Relaxed structures: Zn0.1875Cd0.8125Se/Hg0.625Cd0.1875Mg0.1875S0.875Se0.125 on InP(001)

Each layer is strained to the substrate's lattice, and an alloy is one quasirandom cell.

Bulk Hg0.625Cd0.1875Mg0.1875S0.875Se0.125, strained in its (001) plane (3 Cd, 10 Hg, 3 Mg, 14 S and 2 Se atoms), relaxed in r2SCAN+rVV10:
32
Lattice="8.3226 0 0 0 8.3226 0 0 0 11.7433" pbc="T T T"
Hg 0.015 4.19 0.686
Hg 4.142 4.216 0.7
Hg 0.033 8.285 0.713
Cd 4.142 8.295 0.73
S 6.243 0.01 2.151
S 2.069 4.21 2.224
S 6.247 4.154 2.159
S 2.091 8.255 2.221
Hg 2.082 2.068 3.643
Mg 2.015 6.24 3.588
Hg 6.298 6.244 3.636
Hg 6.239 2.081 3.667
S 0.081 6.256 5.072
Se 4.084 6.283 5.072
S 0.005 2.059 5.151
S 4.155 2.061 5.159
Hg 4.099 4.148 6.625
Hg 0.06 4.182 6.573
Hg 0.018 8.294 6.642
Cd 4.163 0.038 6.687
S 6.247 8.236 8.129
S 2.064 4.211 8.175
Se 6.255 4.222 8.151
S 2.093 8.27 8.157
Cd 2.076 2.076 9.533
Mg 2.083 6.244 9.543
Hg 6.229 2.007 9.6
Mg 6.24 6.308 9.64
S 0.022 6.249 10.892
S 4.139 6.282 10.909
S 0.028 2.067 11.02
S 4.118 2.067 11.045

A superlattice of the two layers (24 Cd, 16 Hg, 4 Mg, 21 S, 27 Se and 4 Zn atoms), relaxed in r2SCAN:
96
Lattice="8.3226 0 0 0 8.3226 0 0 0 36.2822" pbc="T T T"
Zn 0.026 0 0.703
Cd 0.015 4.172 0.684
Cd 4.165 0.043 0.84
Cd 4.16 4.116 0.828
Se 1.938 0.014 2.248
Se 6.407 8.322 2.218
Se 6.298 4.159 2.329
Se 2.036 4.149 2.354
Cd 1.982 2.049 3.917
Cd 6.348 2.044 3.879
Cd 1.995 6.275 3.886
Cd 6.333 6.276 3.878
Se 4.174 2.071 5.356
Se 4.166 6.251 5.357
Se 8.314 2.079 5.639
Se 8.322 6.243 5.617
Cd 4.163 0 6.956
Cd 4.162 4.16 6.95
Zn 8.317 4.169 6.971
Zn 8.318 8.314 6.961
Se 1.964 4.163 8.423
Se 6.355 4.164 8.429
Se 1.967 8.32 8.401
Se 6.353 8.32 8.406
Cd 1.998 2.067 10.02
Cd 6.319 2.067 10.022
Cd 1.998 6.256 10.025
Cd 6.319 6.256 10.028
Se 4.158 2.082 11.515
Se 4.158 6.239 11.519
Se 8.32 1.974 11.732
Se 8.32 6.351 11.738
Cd 4.159 0 13.122
Cd 4.161 4.16 13.117
Zn 8.312 0.004 13.193
Cd 8.318 4.16 13.2
Se 6.326 0.002 14.634
Se 1.984 8.32 14.623
Se 2.107 4.162 14.75
Se 6.21 4.154 14.757
Cd 2.083 2.04 16.289
Cd 6.232 2.04 16.314
Cd 2.069 6.279 16.296
Cd 6.243 6.275 16.297
Se 4.147 2.045 17.914
Se 0.006 2.07 17.89
Se 8.319 6.24 17.902
Se 4.156 6.294 17.895
Hg 0.011 0.005 19.534
Hg 0.012 4.144 19.528
Hg 4.141 4.181 19.494
Cd 4.158 0.002 19.569
S 6.246 0.023 20.996
S 6.236 4.131 20.983
S 2.077 4.189 21.037
S 2.083 8.263 21.027
Mg 1.996 6.234 22.375
Hg 6.293 6.228 22.446
Hg 2.085 2.059 22.477
Hg 6.234 2.085 22.522
S 0.081 6.255 23.875
Se 4.064 6.284 23.86
S 0.012 2.056 23.984
S 4.148 2.061 23.996
Hg 0.065 4.188 25.387
Hg 4.098 4.168 25.433
Cd 4.16 0.019 25.496
Hg 0.026 8.283 25.463
S 6.244 8.234 26.938
S 2.069 4.223 26.985
Se 6.254 4.232 26.953
S 2.099 8.262 26.976
Cd 2.085 2.084 28.332
Hg 6.213 2.016 28.393
Mg 2.093 6.243 28.358
Mg 6.236 6.31 28.438
S 0.022 6.247 29.669
S 4.146 6.268 29.711
S 0.025 2.071 29.8
S 4.117 2.085 29.857
Hg 0.011 4.192 31.2
Hg 0.046 8.285 31.222
Hg 4.144 4.225 31.283
Cd 4.138 8.293 31.252
S 6.251 8.315 32.647
S 6.269 4.169 32.711
S 2.09 8.252 32.74
S 2.041 4.232 32.774
Mg 1.991 6.265 34.13
Hg 2.066 2.069 34.156
Hg 6.271 2.052 34.155
Hg 6.328 6.27 34.183
S 4.171 2.079 35.613
Se 4.084 6.242 35.575
S 0.005 1.957 35.688
S 0.088 6.374 35.661
